Relaxed surfaces of TaMn3 (P3m1)

Miller indices refer to the conventional cell with roughly a = 4.7 Å, c = 7.7 Å. A slab's termination, or an adsorbate's site, needn't be the most stable one. Unless it was free, the lattice is the bulk crystal's, which may come from another functional.

A (01-11) slab (36 Mn and 12 Ta atoms, net moment 6.6 μB), relaxed in PBEsol with the first 18 atoms held:
48
Lattice="4.6954 0 0 -2.3477 8.7438 0 0 0 28.6836" pbc="T T F"
Mn 0 3.344 11.875
Mn 1.212 1.277 12.168
Mn 3.483 1.277 12.168
Ta 0 7.635 12.677
Ta 2.348 3.473 13.335
Mn 2.348 6.311 13.325
Mn 2.348 8.655 13.662
Mn 0 2.261 14.011
Ta 0 5.041 14.042
Mn 2.348 0.988 14.641
Mn -1.126 7.293 15.184
Mn 1.126 7.293 15.184
Mn 2.348 5.236 15.471
Mn 1.135 3.169 15.764
Mn 3.56 3.169 15.764
Ta 0 0.784 16.273
Ta 0 5.365 16.931
Mn 0 8.203 16.921
Mn 0 6.016 7.801
Mn 1.192 3.547 8.063
Mn 3.503 3.547 8.063
Mn 2.348 1.363 8.303
Mn -1.29 8.115 8.577
Mn 1.29 8.115 8.577
Ta 2.348 5.767 9.183
Ta 0 1.599 9.629
Mn 0 4.417 9.739
Mn 0 6.817 10.1
Mn 2.348 0.369 10.379
Ta 2.348 3.148 10.465
Mn 2.348 7.892 11.071
Mn -1.215 5.412 11.607
Mn 1.215 5.412 11.607
Mn 2.348 1.814 17.226
Mn 2.348 4.156 17.639
Ta 2.348 6.916 17.629
Mn 0 2.87 18.18
Mn 1.119 0.436 18.742
Mn 3.576 0.436 18.742
Mn 0 7.118 19.094
Mn -1.202 5.074 19.431
Mn 1.202 5.074 19.431
Ta 2.348 2.634 19.776
Ta 2.348 7.369 20.456
Mn 0 1.377 20.562
Mn 0 3.609 20.754
Ta 2.348 0.182 21.095
Mn 0 6.247 21.307

A (11-23) slab (54 Mn and 18 Ta atoms, net moment 1.6 μB), relaxed in PBEsol with the first 29 atoms held:
72
Lattice="8.1261 0 0 4.0547 10.4634 0 0 0 25.3206" pbc="T T F"
Mn 4.713 1.584 10.926
Mn 4.01 6.755 10.922
Ta 6.76 10.196 10.88
Mn 0.65 1.532 10.983
Mn 6.767 3.389 11.034
Mn 9.462 3.757 11.368
Ta 4.053 4.085 11.667
Mn 6.802 0.759 11.814
Mn 6.112 5.93 11.823
Mn 10.175 5.994 11.753
Ta 8.116 7.833 11.904
Mn 5.408 8.197 12.235
Ta 10.823 8.616 12.616
Mn 0.65 0.004 12.662
Mn 8.073 5.175 12.659
Mn 8.768 10.415 12.719
Mn 2.704 1.809 12.77
Mn 5.399 2.176 13.104
Ta 8.116 2.505 13.403
Mn 6.112 4.414 13.489
Mn 2.049 4.35 13.559
Ta 4.053 6.253 13.64
Mn 6.794 9.642 13.55
Mn 9.471 6.617 13.972
Mn 4.01 3.594 14.395
Ta 6.76 7.036 14.353
Mn 8.768 8.887 14.398
Mn 6.767 0.229 14.506
Mn 4.705 8.835 14.455
Mn 8.784 4.766 7.457
Mn 4.172 9.826 7.615
Mn 6.811 6.629 7.831
Mn 9.528 6.873 8.05
Mn 10.259 9.246 8.246
Mn 6.713 3.939 8.338
Ta 4.068 7.189 8.323
Mn 6.09 9.103 8.362
Ta 4.033 0.531 8.513
Mn 1.313 0.936 8.771
Ta 6.771 1.361 9.127
Mn 8.801 3.209 9.146
Mn 8.093 8.402 9.092
Mn 4.658 3.133 9.207
Mn 2.692 4.945 9.425
Mn 5.369 5.328 9.566
Mn 2.735 2.362 9.982
Ta 8.106 5.634 9.986
Mn 6.111 7.578 10.038
Mn 10.158 7.522 10.07
Ta 4.03 9.43 10.186
Mn 9.472 9.81 10.475
Mn 1.326 0.602 14.843
Ta 4.039 0.953 15.1
Mn 6.121 2.729 15.264
Mn 2.03 2.8 15.253
Ta 8.116 4.664 15.344
Mn 10.825 8.095 15.372
Mn 5.374 5.002 15.833
Ta 2.712 5.509 16.026
Mn 4.764 7.278 16.125
Mn 6.753 9.115 16.077
Mn 8.109 1.916 16.188
Mn 8.668 7.22 16.262
Mn 9.311 9.466 16.546
Ta 4.01 9.87 16.715
Mn 5.93 1.227 16.97
Ta 4.037 3.151 17.003
Mn 6.705 6.45 17.023
Mn 2.245 1.078 17.152
Mn 1.365 3.488 17.341
Ta 6.829 3.663 17.585
Mn 8.893 5.532 17.923

A (11-21) slab (54 Mn and 18 Ta atoms, net moment 5.4 μB), relaxed in PBEsol with the first 27 atoms held:
72
Lattice="8.1261 0 0 4.0547 8.0863 0 0 0 28.0066" pbc="T T F"
Mn 4.01 7.377 11.52
Mn 4.713 3.368 11.57
Ta 4.061 0.686 11.943
Mn 1.353 1.158 12.086
Ta 6.768 1.699 12.251
Mn 10.175 7.047 12.597
Mn 2.739 3.027 12.653
Mn 6.112 7.019 12.688
Mn 6.767 4.386 13.066
Mn 9.462 4.861 13.21
Ta 4.053 5.286 13.339
Mn 4.713 2.709 13.743
Mn 8.776 2.687 13.817
Mn 8.073 6.696 13.766
Ta 8.124 0.005 14.19
Mn 5.416 0.476 14.333
Ta 2.705 1.018 14.497
Mn 6.112 6.365 14.843
Mn 6.802 2.345 14.9
Mn 10.175 6.338 14.934
Mn 2.704 3.704 15.312
Mn 5.399 4.179 15.456
Ta 8.116 4.604 15.585
Mn 8.776 2.027 15.99
Mn 4.01 6.014 16.013
Mn 4.713 2.005 16.063
Ta 8.116 7.409 16.436
Mn 1.28 2.421 7.519
Ta 4.1 1.957 7.649
Mn 6.321 0.417 7.923
Ta 6.698 3.201 7.932
Mn 1.927 0.338 8.201
Mn 2.758 4.222 8.171
Mn 6.789 5.784 8.85
Mn 9.486 6.198 8.803
Ta 4.071 6.578 8.942
Mn 8.769 4.043 9.19
Mn 4.693 4.115 9.169
Mn 8.117 8.016 9.162
Ta 8.1 1.359 9.729
Mn 5.428 1.82 9.837
Ta 2.703 2.375 10.028
Mn 6.132 7.741 10.328
Mn 10.156 7.688 10.369
Mn 6.792 3.713 10.462
Mn 2.71 5.049 10.843
Mn 5.391 5.539 10.996
Ta 8.139 5.965 11.134
Mn 8.761 3.407 11.473
Mn 5.397 7.87 16.628
Ta 6.781 0.312 16.768
Mn 2.729 1.661 17.102
Mn 10.161 5.684 17.133
Mn 6.101 5.656 17.175
Mn 6.753 3.042 17.467
Mn 9.45 3.51 17.625
Ta 4.036 3.953 17.757
Mn 0.662 1.316 18.34
Mn 4.736 1.336 18.258
Mn 8.121 5.383 18.317
Ta 4.021 6.752 18.782
Mn 9.487 7.219 18.929
Ta 6.803 7.623 18.938
Mn 6.021 5.031 19.307
Mn 6.824 0.989 19.428
Mn 2.674 2.327 19.539
Mn 10.229 4.897 19.489
Mn 5.329 2.847 19.773
Ta 8.024 3.298 19.825
Mn 4.052 4.467 20.506
Mn 1.074 0.729 20.587
Mn 4.387 0.784 20.664

A (10-12) slab (72 Mn and 24 Ta atoms), relaxed in PBEsol with the first 38 atoms held:
96
Lattice="9.3851 0 0 -0.0015 11.2276 0 0 0 25.7846" pbc="T T F"
Mn 2.341 3.651 10.861
Mn 7.034 3.651 10.861
Mn 1.197 1.187 11.245
Mn 5.89 1.187 11.245
Mn 3.475 1.192 11.257
Mn 8.167 1.192 11.257
Ta 4.684 9.998 11.629
Ta 9.377 9.998 11.629
Mn 2.338 6.257 11.71
Mn 7.03 6.257 11.71
Mn 4.675 3.016 12.15
Mn 9.367 3.016 12.15
Mn 2.339 8.625 12.154
Mn 7.032 8.625 12.154
Mn 2.337 10.995 12.612
Mn 7.029 10.995 12.612
Ta 4.684 7.304 12.731
Ta 9.376 7.304 12.731
Mn 1.21 4.843 13.054
Mn 3.472 4.842 13.061
Mn 5.903 4.843 13.054
Mn 8.165 4.842 13.061
Ta 2.335 2.337 13.409
Ta 7.027 2.337 13.409
Mn 4.685 0.706 13.663
Mn 9.377 0.706 13.663
Mn 3.539 9.469 14.047
Mn 8.231 9.469 14.047
Mn 1.124 9.474 14.059
Mn 5.816 9.474 14.059
Ta 2.335 7.052 14.431
Ta 7.028 7.052 14.431
Mn 4.681 3.311 14.511
Mn 9.373 3.311 14.511
Mn 2.326 0.071 14.952
Mn 7.018 0.071 14.952
Mn 4.682 5.679 14.956
Mn 9.375 5.679 14.956
Mn 3.433 10.725 7.45
Mn 8.126 10.725 7.45
Mn 1.232 10.609 7.698
Mn 5.924 10.609 7.698
Ta 2.346 8.121 7.991
Ta 7.038 8.121 7.991
Mn 0.03 6.607 8.32
Mn 4.723 6.607 8.32
Mn 1.1 4.235 8.418
Mn 3.517 4.186 8.392
Mn 5.793 4.235 8.418
Mn 8.21 4.186 8.392
Ta 2.303 1.751 8.838
Ta 6.995 1.751 8.838
Mn 4.646 9.164 8.785
Mn 9.338 9.164 8.785
Mn 4.66 0.438 9.291
Mn 9.352 0.438 9.291
Mn 2.361 5.954 9.293
Mn 7.053 5.954 9.293
Mn 4.653 2.715 9.756
Mn 9.345 2.715 9.756
Ta 2.342 10.27 9.92
Ta 7.035 10.27 9.92
Mn 1.119 7.786 10.302
Mn 3.57 7.774 10.3
Mn 5.812 7.786 10.302
Mn 8.262 7.774 10.3
Ta -0.001 5.23 10.646
Ta 4.692 5.23 10.646
Mn 4.669 8.029 15.448
Mn 9.361 8.029 15.448
Ta 2.342 4.364 15.518
Ta 7.035 4.364 15.518
Mn 1.145 1.877 15.873
Mn 3.504 1.882 15.871
Mn 5.838 1.877 15.873
Mn 8.197 1.882 15.871
Ta 0.004 10.671 16.156
Ta 4.697 10.671 16.156
Mn 2.333 8.982 16.3
Mn 7.025 8.982 16.3
Mn 3.391 6.523 16.894
Mn 8.083 6.523 16.894
Mn 1.199 6.576 16.903
Mn 5.892 6.576 16.903
Ta 0.029 4.146 17.186
Ta 4.721 4.146 17.186
Mn 2.367 0.186 17.488
Mn 7.06 0.186 17.488
Mn 2.399 2.73 17.744
Mn 7.092 2.73 17.744
Mn 4.534 8.51 17.715
Mn 9.227 8.51 17.715
Ta 0.042 1.513 18.12
Ta 4.735 1.513 18.12
Mn 2.395 4.872 18.268
Mn 7.087 4.872 18.268
